Relaxed structures from a DFT study of interstitial H in amorphous In-Ga-Zn oxide (In:Ga:Zn = 5:1:3)

They can include metastable forms and reference structures, such as a clean host or a free molecule. Learned potentials proposed many of the starting structures, and made any amorphous part.

A periodic cell (Ga8HIn40O96Zn24, charge +1), relaxed in HSE06:
169
Lattice="13.0195 0 0 0 13.0195 0 0 0 13.0195" pbc="T T T"
In 12.852 6.328 0.134
O 10.822 10.47 0.098
O 5.516 0.501 0.157
In 1.256 1.117 0.246
O 0.536 8.464 0.204
In 2.711 8.911 0.362
O 9.517 2.34 0.514
O 6.95 7.95 0.541
O 12.189 0.56 0.606
O 11.099 7.242 0.559
In 8.964 7.298 0.561
In 11.601 2.767 0.715
In 7.877 3.731 0.734
O 4.025 5.124 0.677
In 3.838 12.377 0.706
O 2.511 10.864 0.895
In 2.09 4.233 0.965
Ga 6.271 9.608 0.971
In 5.152 6.904 1.062
O 5.905 3.093 1.168
O 0.591 2.78 1.399
In 11.806 9.095 1.411
Zn 9.083 0.658 1.506
Zn 9.374 10.786 1.558
O 4.761 8.928 1.784
O 7.39 10.883 1.759
O 2.407 0.622 1.976
Zn 5.759 1.187 2.04
O 0.627 5.78 1.999
O 9.647 8.924 2.04
Zn 12.119 12.694 2.352
O 11.02 3.795 2.452
O 2.183 8.596 2.534
O 10.139 12.362 2.547
In 4.734 4.09 2.648
Zn 1.632 10.626 2.588
O 12.72 10.819 2.56
O 7.586 0.689 2.749
O 8.843 6.287 2.695
O 4.865 12.486 2.7
O 2.732 3.584 2.838
O 7.92 3.915 2.784
O 5.577 5.955 2.815
Ga 1.632 2.007 3.234
Zn 0.907 7.405 3.256
Ga 9.613 4.527 3.39
O 12.065 8.326 3.429
O 0.143 0.799 3.543
In 12.564 4.762 3.473
O 5.416 2.32 3.612
In 6.556 11.641 3.568
Zn 7.222 5.861 3.695
In 10.058 7.67 3.683
In 3.884 9.111 3.691
Zn 3.27 12.727 3.862
In 7.518 2.268 4.086
O 2.69 10.903 4.211
O 10.85 5.703 4.319
O 0.637 3.292 4.389
Zn 9.617 12.233 4.398
O 5.614 10.047 4.484
In 12.399 10.207 4.571
O 2.797 1.353 4.792
O 0.863 6.194 4.787
O 9.153 3.387 4.9
O 4.139 4.425 4.997
In 2.126 4.554 5.067
O 7.793 12.277 5.134
O 4.238 7.671 5.191
Ga 12.81 0.638 5.291
O 10.474 10.657 5.251
O 10.891 0.6 5.513
In 4.6 2.401 5.516
O 9.141 7.899 5.522
O 6.915 5.649 5.605
O 0.861 9.187 5.551
O 0.097 11.896 5.793
Zn 4.939 5.97 5.904
O 6.675 2.425 5.968
Zn 10.328 2.373 6.06
Zn 10.751 5.738 6.244
Zn 0.509 7.459 6.288
In 5.295 9.048 6.316
In 1.901 10.709 6.476
O 0.441 1.636 6.719
O 11.447 3.925 6.667
In 7.776 4.009 6.712
Zn 7.942 6.95 6.814
O 3.238 12.264 6.796
In 10.259 8.878 6.903
Ga 7.363 12.045 6.92
In 10.979 12.033 6.959
O 1.486 4.41 7.078
O 11.667 7.232 7.119
In 2.331 0.977 7.279
Ga 0.028 3.357 7.32
O 3.849 2.336 7.428
O 9.165 5.425 7.389
O 6.321 10.582 7.351
O 3.628 9.616 7.534
O 6.359 7.798 7.595
O 11.589 10.147 7.632
O 9.199 2.538 7.652
O 6.33 0.257 7.82
O 4.401 5.462 7.8
O 9 11.93 7.806
Zn 4.558 11.424 7.932
O 1.236 7.531 8.114
Zn 7.619 1.654 8.318
O 8.967 8.429 8.492
O 6.778 3.497 8.643
In 2.195 5.628 8.627
O 11.972 12.765 8.594
In 10.339 4.047 8.683
O 1.391 10.684 8.712
Zn 7.225 9.357 8.759
In 4.677 3.598 8.89
O 12.288 3.127 9.027
In 5.438 6.723 9.216
In 12.31 7.165 9.168
In 2.51 8.851 9.167
O 1.749 0.703 9.329
In 12.336 10.849 9.379
Zn 5.708 0.293 9.694
O 7.495 6.281 9.731
Ga 8.735 11.915 9.687
In 12.564 1.229 9.834
O 0.399 5.584 9.761
O 3.369 7.005 9.811
O 2.829 4.026 9.947
O 10.533 6.055 9.871
Ga 9.047 7.213 9.896
O 4.409 11.776 9.864
O 7.912 0.566 10.033
O 7.358 10.809 10.066
O 4.755 1.884 10.337
O 5.861 8.588 10.289
O 12.111 8.889 10.379
In 2.237 11.797 10.418
O 9.37 3.596 10.482
In 7.362 4.409 10.516
O 10.281 11.233 10.451
In 2.624 2.038 10.722
O 5.283 4.998 10.665
Zn 5.566 10.505 10.822
Zn 0.264 4.143 10.993
H 6.396 8.285 11.035
O 10.934 1.06 11.139
O 2.346 9.72 11.119
O 0.063 11.566 11.249
O 0.601 2.211 11.42
Zn 10.331 9.494 11.374
In 8.984 1.651 11.483
O 9.133 8.071 11.524
Zn 10.208 5.017 11.634
In 3.462 5.689 11.585
Zn 0.434 9.618 11.677
O 7.197 2.842 11.89
O 2.631 0.074 12.026
In 11.192 12.308 12.163
O 1.479 5.342 12.303
In 5.149 2.446 12.37
O 11.852 4.457 12.439
O 3.908 7.529 12.544
O 3.084 2.701 12.695
O 8.576 5.368 12.693
O 5.619 10.814 12.73
O 8.795 12.794 12.772
Zn 6.999 12.21 12.963

A periodic cell (Ga8HIn40O96Zn24, charge -1), relaxed in r2SCAN:
169
Lattice="13.0195 0 0 0 13.0195 0 0 0 13.0195" pbc="T T T"
O 5.503 0.507 0.139
In 12.846 6.33 0.144
O 10.807 10.47 0.116
In 1.172 1.143 0.213
O 0.537 8.452 0.201
In 2.738 8.942 0.375
O 9.476 2.321 0.504
O 12.126 0.551 0.604
O 11.091 7.231 0.619
In 8.957 7.308 0.589
In 11.543 2.782 0.666
In 7.855 3.73 0.735
O 6.962 7.962 0.67
O 3.96 5.151 0.787
In 3.763 12.436 0.767
O 2.422 10.901 0.906
In 2.053 4.218 1.011
Ga 6.257 9.635 0.99
In 5.143 6.915 1.078
O 5.879 3.123 1.157
O 0.503 2.832 1.34
In 11.835 9.111 1.422
Zn 9.066 0.627 1.485
Zn 9.331 10.78 1.558
O 4.697 8.964 1.74
O 7.365 10.924 1.768
O 2.352 0.712 1.874
Zn 5.723 1.172 2.033
O 0.637 5.772 2.019
O 9.659 8.945 2.069
Zn 12.116 12.673 2.338
O 11.004 3.784 2.44
O 10.143 12.349 2.533
O 2.149 8.608 2.553
O 12.752 10.82 2.574
O 4.801 12.464 2.648
O 7.574 0.673 2.716
In 4.728 4.095 2.703
O 8.855 6.276 2.688
Zn 1.695 10.728 2.67
O 7.924 3.91 2.795
O 5.582 5.977 2.845
O 2.714 3.527 2.888
Ga 1.716 1.863 3.297
Zn 0.926 7.381 3.306
Ga 9.622 4.521 3.398
O 12.09 8.301 3.43
O 0.147 0.74 3.54
In 12.591 4.687 3.477
O 5.461 2.323 3.591
In 6.491 11.709 3.619
Zn 7.238 5.842 3.687
In 10.087 7.654 3.681
In 3.87 9.056 3.694
In 7.562 2.228 4.082
O 10.879 5.686 4.316
O 2.742 10.863 4.3
O 0.628 3.202 4.422
O 5.661 9.957 4.412
Zn 9.636 12.197 4.376
Zn 3.703 12.546 4.515
In 12.398 10.171 4.574
O 0.905 6.132 4.811
O 2.751 1.299 4.86
O 9.192 3.372 4.906
O 4.208 4.313 5.034
H 5.221 0.007 5.147
In 2.178 4.447 5.057
O 7.86 12.278 5.127
O 4.23 7.584 5.173
Ga 12.802 0.606 5.29
O 10.458 10.609 5.258
O 10.879 0.576 5.507
In 4.698 2.182 5.526
O 9.163 7.845 5.524
O 0.852 9.12 5.532
O 6.931 5.601 5.581
O 0.071 11.859 5.814
Zn 4.949 5.906 5.919
O 6.767 2.359 5.99
Zn 10.348 2.349 6.081
Zn 10.767 5.752 6.239
Zn 0.574 7.403 6.322
In 5.296 9.009 6.269
In 1.854 10.633 6.537
O 0.375 1.598 6.748
O 11.447 3.934 6.65
In 7.8 3.991 6.716
Zn 7.943 6.919 6.781
O 3.184 12.254 6.781
In 10.238 8.87 6.923
Ga 7.344 12.071 6.888
In 10.954 11.999 6.965
O 1.52 4.338 7.078
O 11.691 7.229 7.118
In 2.311 1.004 7.263
Ga 0.02 3.346 7.309
O 6.281 10.61 7.275
O 3.894 2.297 7.434
O 9.176 5.436 7.393
O 3.584 9.617 7.382
O 6.389 7.749 7.517
O 11.625 10.111 7.635
O 9.235 2.521 7.685
O 6.344 0.275 7.834
O 4.419 5.491 7.824
O 8.972 11.876 7.811
Zn 4.527 11.386 7.912
O 1.306 7.573 8.143
Zn 7.635 1.646 8.334
O 8.919 8.5 8.51
In 2.169 5.614 8.621
O 11.959 12.729 8.597
O 6.809 3.51 8.654
In 10.36 4.083 8.697
Zn 7.035 9.339 8.709
O 1.444 10.631 8.765
In 4.688 3.605 8.883
O 12.276 3.11 9.017
In 12.35 7.214 9.169
O 1.717 0.699 9.311
In 5.388 6.807 9.276
In 2.834 8.848 9.253
In 12.376 10.823 9.387
Zn 5.694 0.265 9.694
O 0.324 5.53 9.694
O 5.125 8.872 9.665
Ga 8.675 11.815 9.689
In 12.56 1.21 9.816
O 7.431 6.379 9.789
O 4.386 11.801 9.832
O 2.806 3.989 9.909
O 10.5 6.117 9.867
O 3.277 6.865 9.912
Ga 9.009 7.292 9.907
O 7.885 0.497 10.04
O 7.319 10.683 10.094
O 4.763 1.873 10.315
O 12.113 8.897 10.428
O 10.263 11.21 10.449
In 2.26 11.803 10.427
O 9.365 3.625 10.486
In 7.364 4.464 10.538
In 2.621 2.028 10.706
O 5.278 4.95 10.717
Zn 5.476 10.357 10.819
Zn 0.243 4.143 10.988
O 10.924 1.088 11.136
O 2.388 9.737 11.194
O 0.059 11.581 11.266
O 0.574 2.22 11.404
Zn 10.342 9.493 11.398
In 8.955 1.643 11.454
Zn 10.183 5.092 11.613
In 3.446 5.609 11.641
O 9.155 8.073 11.57
Zn 0.473 9.631 11.69
O 7.2 2.835 11.872
O 2.619 0.12 12.013
In 11.145 12.308 12.152
In 5.148 2.457 12.344
O 1.438 5.308 12.295
O 11.809 4.491 12.404
O 3.913 7.509 12.534
O 3.093 2.803 12.641
O 8.536 5.381 12.675
O 5.623 10.782 12.686
O 8.784 12.767 12.753
Zn 6.964 12.199 12.925

A periodic cell (Ga8HIn40O96Zn24, charge -1), relaxed in HSE06:
169
Lattice="13.0195 0 0 0 13.0195 0 0 0 13.0195" pbc="T T T"
O 5.476 0.495 0.145
O 10.811 10.474 0.12
In 1.14 1.147 0.198
In 12.851 6.331 0.165
O 0.54 8.457 0.212
In 2.739 8.94 0.386
O 9.484 2.334 0.499
O 12.118 0.551 0.601
O 11.103 7.245 0.613
In 8.971 7.302 0.588
In 11.534 2.808 0.676
In 7.855 3.73 0.721
O 6.977 7.941 0.692
O 3.965 5.154 0.764
In 3.727 12.477 0.795
O 2.468 10.889 0.923
In 2.062 4.205 0.988
Ga 6.279 9.619 1.001
O 5.887 3.118 1.138
In 5.147 6.917 1.08
O 0.494 2.847 1.287
In 11.833 9.116 1.421
Zn 9.07 0.633 1.495
Zn 9.334 10.778 1.584
O 4.722 8.947 1.755
O 7.364 10.911 1.804
O 2.313 0.72 1.859
Zn 5.736 1.168 2.039
O 0.635 5.77 2.024
O 9.671 8.937 2.072
Zn 12.122 12.685 2.346
O 11.017 3.792 2.45
O 10.145 12.353 2.547
O 2.17 8.6 2.555
O 12.758 10.824 2.586
O 4.804 12.473 2.649
O 7.582 0.703 2.729
In 4.715 4.089 2.667
O 8.87 6.282 2.713
Zn 1.698 10.704 2.672
O 2.72 3.513 2.846
O 7.939 3.924 2.771
O 5.575 5.952 2.824
Ga 1.728 1.869 3.305
Zn 0.925 7.385 3.301
Ga 9.631 4.534 3.395
O 12.091 8.317 3.424
In 12.598 4.699 3.478
O 0.144 0.765 3.557
O 5.452 2.35 3.578
In 6.472 11.702 3.633
Zn 7.229 5.838 3.672
In 10.101 7.657 3.683
In 3.884 9.056 3.693
In 7.543 2.272 4.06
O 10.896 5.69 4.316
O 2.749 10.845 4.302
O 0.653 3.232 4.401
O 5.651 9.96 4.427
Zn 9.635 12.192 4.391
Zn 3.695 12.54 4.52
In 12.397 10.183 4.577
O 2.769 1.301 4.845
O 0.916 6.148 4.817
O 9.182 3.38 4.888
O 4.174 4.321 5.029
H 5.235 0.006 5.15
In 2.163 4.47 5.082
O 7.851 12.239 5.124
O 4.24 7.595 5.168
Ga 12.807 0.6 5.304
O 10.478 10.619 5.27
O 10.89 0.577 5.533
In 4.686 2.204 5.507
O 9.203 7.849 5.529
O 6.932 5.598 5.575
O 0.824 9.14 5.561
O 0.077 11.859 5.816
Zn 4.948 5.904 5.913
O 6.748 2.389 5.957
Zn 10.335 2.36 6.067
Zn 10.769 5.75 6.242
Zn 0.58 7.414 6.339
In 5.281 9.01 6.277
In 1.847 10.635 6.547
O 11.448 3.931 6.649
O 0.41 1.612 6.735
In 7.789 3.989 6.711
Zn 7.946 6.921 6.758
O 3.163 12.252 6.791
In 10.253 8.853 6.946
Ga 7.337 12.064 6.886
In 10.948 12.002 6.979
O 1.496 4.362 7.089
O 11.695 7.224 7.141
In 2.322 1.003 7.284
Ga 0.014 3.344 7.315
O 6.265 10.612 7.27
O 3.89 2.303 7.417
O 9.168 5.421 7.383
O 3.569 9.609 7.386
O 6.386 7.748 7.501
O 9.22 2.534 7.668
O 11.591 10.126 7.661
O 6.361 0.28 7.834
O 4.419 5.491 7.827
O 8.969 11.893 7.806
Zn 4.508 11.368 7.915
O 1.309 7.561 8.165
Zn 7.646 1.645 8.353
O 8.917 8.471 8.502
O 6.789 3.507 8.641
In 2.161 5.608 8.643
O 11.971 12.728 8.599
In 10.343 4.073 8.686
Zn 7.039 9.332 8.689
O 1.444 10.633 8.773
In 4.673 3.607 8.875
O 12.247 3.095 9.002
In 12.351 7.197 9.18
O 1.725 0.699 9.319
In 5.389 6.799 9.264
In 2.835 8.838 9.258
In 12.386 10.826 9.387
Zn 5.667 0.266 9.668
O 0.321 5.521 9.702
O 5.12 8.851 9.656
Ga 8.678 11.822 9.684
In 12.55 1.214 9.815
O 7.424 6.366 9.801
O 4.378 11.791 9.834
O 2.805 3.974 9.895
O 10.494 6.105 9.855
O 3.279 6.858 9.916
Ga 9.004 7.276 9.909
O 7.907 0.504 10.045
O 7.324 10.685 10.059
O 4.756 1.874 10.314
O 12.12 8.889 10.411
In 2.259 11.796 10.434
O 9.349 3.621 10.471
In 7.345 4.444 10.51
O 10.256 11.214 10.456
In 2.62 2.027 10.709
O 5.27 4.955 10.701
Zn 5.498 10.341 10.806
Zn 0.248 4.152 11.014
O 10.92 1.067 11.131
O 2.386 9.733 11.185
O 0.05 11.564 11.265
O 0.575 2.219 11.384
Zn 10.348 9.492 11.396
In 8.961 1.639 11.463
Zn 10.176 5.082 11.601
In 3.457 5.626 11.646
O 9.168 8.061 11.566
Zn 0.476 9.61 11.678
O 7.202 2.84 11.863
O 2.587 0.115 12.02
In 11.151 12.3 12.15
In 5.155 2.438 12.34
O 1.447 5.325 12.306
O 11.805 4.506 12.412
O 3.11 2.8 12.624
O 3.906 7.514 12.558
O 8.559 5.379 12.702
O 5.69 10.738 12.671
O 8.768 12.786 12.767
Zn 6.956 12.194 12.943

A periodic cell (Ga8HIn40O96Zn24, charge -1), relaxed in r2SCAN:
169
Lattice="13.0195 0 0 0 13.0195 0 0 0 13.0195" pbc="T T T"
O 5.622 0.366 0.027
In 12.873 6.327 0.126
O 10.83 10.446 0.088
O 0.513 8.456 0.201
In 1.319 1.063 0.298
In 2.759 8.998 0.312
O 9.52 2.358 0.544
In 8.908 7.288 0.549
O 6.879 7.875 0.542
In 11.638 2.697 0.641
O 11.073 7.186 0.556
In 3.933 12.198 0.58
O 12.242 0.507 0.661
O 4.058 5.04 0.656
In 7.862 3.711 0.771
Ga 6.134 9.545 0.774
O 2.346 10.922 0.894
In 2.119 4.195 0.973
In 5.101 6.843 1.109
O 5.899 2.959 1.194
O 7.322 10.906 1.174
O 0.611 2.759 1.423
In 11.78 9.071 1.416
Zn 9.095 0.614 1.458
Zn 9.276 10.737 1.453
O 4.737 8.876 1.825
Zn 5.796 1.066 1.975
O 0.643 5.766 2.003
O 9.594 8.881 2.002
O 2.445 0.645 2.059
O 11.041 3.703 2.437
Zn 12.053 12.677 2.414
O 2.12 8.616 2.522
O 10.107 12.286 2.509
O 8.83 6.172 2.619
Zn 1.558 10.636 2.608
O 12.648 10.79 2.596
O 4.892 12.369 2.595
O 7.592 0.562 2.662
In 4.773 3.949 2.706
O 7.898 3.759 2.838
O 5.569 5.845 2.829
O 2.733 3.584 2.89
Ga 1.612 1.977 3.271
Zn 0.885 7.401 3.263
Ga 9.61 4.362 3.395
O 12.019 8.28 3.443
In 6.627 11.521 3.428
In 12.564 4.714 3.45
O 0.119 0.77 3.576
Zn 7.243 5.681 3.633
In 10.021 7.578 3.625
H 8.206 10.602 3.589
O 5.453 2.139 3.652
In 3.81 9.114 3.694
Zn 3.294 12.731 3.761
In 7.561 1.949 4.221
O 2.639 10.937 4.203
Zn 9.309 11.833 4.244
O 10.808 5.619 4.297
O 0.634 3.265 4.425
O 5.497 10.114 4.5
In 12.342 10.182 4.609
O 2.794 1.316 4.826
O 0.843 6.171 4.782
O 9.159 3.249 4.913
O 4.191 4.371 5.018
In 2.161 4.546 5.04
O 4.193 7.62 5.157
O 7.69 12.636 5.202
Ga 12.788 0.609 5.333
O 10.4 10.627 5.305
O 6.912 5.539 5.528
O 9.138 7.877 5.481
O 0.859 9.149 5.504
O 10.918 0.616 5.591
In 4.615 2.335 5.552
O 0.086 11.861 5.81
Zn 4.957 5.96 5.912
O 6.671 2.365 6.067
Zn 10.373 2.355 6.124
Zn 10.778 5.755 6.216
Zn 0.508 7.442 6.278
In 5.254 9.043 6.273
In 1.89 10.714 6.428
Zn 7.926 6.869 6.637
In 7.804 3.982 6.698
O 11.469 3.955 6.672
O 0.435 1.627 6.753
O 3.255 12.259 6.786
In 10.194 8.897 6.905
Ga 7.289 12.155 6.939
In 10.839 12.059 6.979
O 1.506 4.418 7.065
O 11.647 7.262 7.1
In 2.341 0.97 7.266
Ga 0.049 3.362 7.32
O 9.179 5.464 7.341
O 6.309 10.612 7.345
O 6.379 7.695 7.382
O 3.833 2.362 7.461
O 3.572 9.604 7.451
O 11.565 10.168 7.604
O 9.21 2.586 7.673
O 4.402 5.494 7.812
Zn 4.522 11.391 7.942
O 8.875 11.784 7.878
O 6.287 0.269 7.981
O 1.232 7.539 8.095
Zn 7.56 1.723 8.356
In 2.212 5.631 8.622
O 8.951 8.621 8.587
Zn 7.126 9.263 8.576
O 11.855 12.793 8.633
O 6.809 3.566 8.67
In 10.355 4.106 8.684
O 1.349 10.668 8.691
In 4.714 3.612 8.912
O 12.315 3.156 9.041
In 5.439 6.822 9.229
In 12.315 7.193 9.16
In 2.542 8.863 9.159
O 1.713 0.704 9.322
In 12.292 10.863 9.363
O 7.497 6.338 9.673
In 12.594 1.242 9.846
O 0.398 5.596 9.768
O 3.333 7.004 9.84
O 5.704 8.826 9.774
O 4.25 11.721 9.832
Ga 8.665 12.002 9.766
Zn 5.717 0.091 9.866
O 8.288 0.775 9.895
O 10.515 6.145 9.87
Ga 9.009 7.302 9.906
O 2.846 4.016 9.964
O 4.792 1.819 10.328
O 12.077 8.913 10.381
In 2.172 11.788 10.402
O 9.408 3.698 10.498
O 10.195 11.234 10.473
In 7.383 4.498 10.576
O 7.009 11.576 10.623
In 2.657 2.009 10.73
O 5.3 5.037 10.659
Zn 5.328 10.328 10.802
Zn 0.283 4.13 10.982
O 2.291 9.7 11.129
O 0.024 11.58 11.239
O 11.098 1.224 11.304
Zn 10.341 9.498 11.392
In 9.094 1.764 11.485
O 0.658 2.225 11.451
In 3.469 5.665 11.587
O 9.106 8.11 11.555
Zn 10.235 5.103 11.656
Zn 0.388 9.632 11.7
O 7.216 2.859 11.893
O 2.654 0.043 12.02
In 11.147 12.343 12.192
O 1.487 5.299 12.304
In 5.188 2.352 12.358
O 11.861 4.456 12.424
O 3.872 7.495 12.571
Zn 7.125 12.137 12.561
O 3.118 2.631 12.734
O 8.521 5.355 12.65
O 5.017 10.522 12.675
O 8.975 12.844 12.685

A periodic cell (Ga8HIn40O96Zn24, charge -1), relaxed in HSE06:
169
Lattice="13.0195 0 0 0 13.0195 0 0 0 13.0195" pbc="T T T"
O 5.613 0.365 0.034
In 12.87 6.318 0.15
O 10.84 10.444 0.089
O 0.509 8.454 0.207
In 1.309 1.056 0.303
In 2.729 8.972 0.325
O 9.533 2.368 0.536
In 8.92 7.291 0.546
O 4.052 5.055 0.647
O 11.083 7.198 0.552
O 6.891 7.87 0.55
In 3.948 12.179 0.568
O 12.238 0.513 0.659
In 11.639 2.714 0.659
In 7.871 3.71 0.743
Ga 6.15 9.543 0.785
O 2.39 10.895 0.906
In 2.123 4.177 0.952
In 5.108 6.854 1.104
O 5.916 2.968 1.163
O 7.339 10.901 1.162
O 0.609 2.763 1.386
In 11.778 9.075 1.415
Zn 9.099 0.612 1.465
Zn 9.279 10.731 1.476
O 4.766 8.867 1.839
Zn 5.805 1.062 1.972
O 0.633 5.767 2.013
O 9.605 8.868 2.003
O 2.422 0.635 2.058
O 11.052 3.723 2.441
Zn 12.065 12.688 2.42
O 2.14 8.601 2.526
O 10.113 12.287 2.52
In 4.757 3.958 2.644
Zn 1.568 10.618 2.607
O 12.661 10.796 2.603
O 4.909 12.366 2.598
O 7.605 0.6 2.687
O 8.846 6.186 2.659
O 7.917 3.791 2.801
O 5.567 5.832 2.803
O 2.74 3.568 2.851
Ga 1.64 1.972 3.284
Zn 0.882 7.402 3.264
Ga 9.623 4.408 3.38
O 12.021 8.301 3.433
In 12.574 4.716 3.455
H 8.191 10.59 3.535
In 6.614 11.522 3.478
O 0.116 0.797 3.595
O 5.441 2.189 3.614
Zn 7.23 5.692 3.626
In 10.038 7.592 3.635
In 3.825 9.11 3.689
Zn 3.295 12.716 3.748
In 7.543 2.054 4.154
O 2.652 10.918 4.202
Zn 9.298 11.818 4.247
O 10.841 5.636 4.298
O 0.664 3.288 4.41
O 5.496 10.1 4.517
In 12.338 10.202 4.606
O 2.824 1.313 4.807
O 0.854 6.185 4.794
O 9.156 3.288 4.888
O 4.155 4.387 5.019
In 2.147 4.566 5.073
O 4.195 7.63 5.154
O 7.66 12.551 5.211
O 10.412 10.635 5.312
Ga 12.799 0.609 5.351
In 4.608 2.364 5.518
O 6.908 5.539 5.527
O 9.171 7.876 5.492
O 0.826 9.168 5.527
O 10.94 0.63 5.636
O 0.097 11.861 5.8
Zn 4.951 5.96 5.916
O 6.664 2.388 6.004
Zn 10.356 2.376 6.098
Zn 10.774 5.756 6.221
Zn 0.506 7.453 6.294
In 5.233 9.038 6.284
In 1.873 10.716 6.432
Zn 7.926 6.872 6.628
O 0.479 1.641 6.745
In 7.79 3.98 6.691
O 11.471 3.956 6.679
O 3.223 12.252 6.807
In 10.207 8.887 6.925
Ga 7.273 12.128 6.952
In 10.82 12.068 6.996
O 1.49 4.429 7.085
O 11.646 7.261 7.124
In 2.361 0.975 7.294
Ga 0.044 3.357 7.331
O 9.168 5.448 7.335
O 3.847 2.365 7.435
O 6.362 7.687 7.373
O 6.28 10.601 7.365
O 3.548 9.588 7.455
O 11.528 10.19 7.626
O 9.192 2.599 7.65
O 4.393 5.497 7.826
O 8.866 11.789 7.888
O 6.306 0.274 7.983
Zn 4.485 11.361 7.951
O 1.226 7.526 8.117
Zn 7.574 1.72 8.369
In 2.202 5.626 8.645
O 8.939 8.588 8.573
Zn 7.114 9.238 8.57
O 11.873 12.79 8.63
O 6.784 3.558 8.651
In 10.342 4.091 8.671
O 1.345 10.663 8.703
In 4.695 3.612 8.902
O 12.289 3.134 9.032
In 5.432 6.814 9.235
In 12.311 7.174 9.171
In 2.521 8.854 9.163
O 1.725 0.703 9.335
In 12.297 10.867 9.363
O 7.488 6.324 9.687
Zn 5.694 0.082 9.848
In 12.595 1.239 9.847
O 0.391 5.584 9.773
O 3.325 7.001 9.847
O 5.712 8.803 9.789
O 4.236 11.707 9.839
Ga 8.667 12.015 9.772
O 8.325 0.787 9.898
O 10.51 6.135 9.859
Ga 9.003 7.286 9.908
O 2.846 4.006 9.961
O 4.782 1.818 10.328
O 12.079 8.905 10.364
In 2.164 11.78 10.415
O 9.397 3.698 10.483
In 7.367 4.475 10.541
O 10.187 11.237 10.481
O 7.009 11.598 10.616
In 2.657 2.007 10.74
O 5.291 5.038 10.65
Zn 5.34 10.322 10.799
Zn 0.285 4.132 11.004
O 2.283 9.691 11.124
O 0.015 11.568 11.236
O 11.102 1.199 11.29
O 0.664 2.22 11.44
Zn 10.344 9.498 11.386
In 9.114 1.766 11.488
O 9.119 8.099 11.549
Zn 10.231 5.095 11.645
In 3.474 5.676 11.592
Zn 0.382 9.615 11.689
O 7.223 2.864 11.874
O 2.638 0.028 12.037
In 11.144 12.339 12.195
In 5.2 2.336 12.347
O 1.491 5.314 12.317
O 11.858 4.461 12.433
O 3.861 7.497 12.591
Zn 7.129 12.128 12.563
O 3.138 2.63 12.721
O 8.546 5.36 12.676
O 5.06 10.532 12.676
O 8.977 12.861 12.688
